Relaxed crystal structures

ScGa (Cmcm), relaxed in revTPSS:
{"group": "Cmcm", "cell": {"a": 3.975, "b": 10.181, "c": 3.863}, "sites": [["Sc", "4c", 0, 0.1398, 0.25], ["Ga", "4c", 0, 0.4195, 0.25]]}

Sc3Ga2 (Immm), relaxed in r2SCAN:
{"group": "Immm", "cell": {"a": 7.991, "b": 6.061, "c": 4.27}, "sites": [["Sc", "2a", 0, 0, 0], ["Sc", "4f", 0.1943, 0.5, 0], ["Ga", "4h", 0, 0.2911, 0.5]]}

Sc3Ga2 (I4/mmm), relaxed in r2SCAN:
{"group": "I4/mmm", "cell": {"a": 3.377, "c": 17.42}, "sites": [["Sc", "2a", 0, 0, 0], ["Sc", "4e", 0, 0, 0.1886], ["Ga", "4e", 0, 0, 0.4032]]}

Sc3Ga2 (P-3m1), relaxed in r2SCAN:
{"group": "P-3m1", "cell": {"a": 4.644, "c": 5.826}, "sites": [["Ga", "2d", "1/3", "2/3", 0.185], ["Sc", "1a", 0, 0, 0], ["Sc", "2d", "1/3", "2/3", 0.6628]]}

Ti3Ga2 (I4/mmm), relaxed in r2SCAN:
{"group": "I4/mmm", "cell": {"a": 2.794, "c": 20.478}, "sites": [["Ti", "2a", 0, 0, 0], ["Ti", "4e", 0, 0, 0.1952], ["Ga", "4e", 0, 0, 0.4036]]}

Y2Ga3 (Immm), relaxed in r2SCAN:
{"group": "Immm", "cell": {"a": 9.027, "b": 5.932, "c": 4.037}, "sites": [["Ga", "2a", 0, 0, 0], ["Y", "4f", 0.2138, 0.5, 0], ["Ga", "4h", 0, 0.2787, 0.5]]}
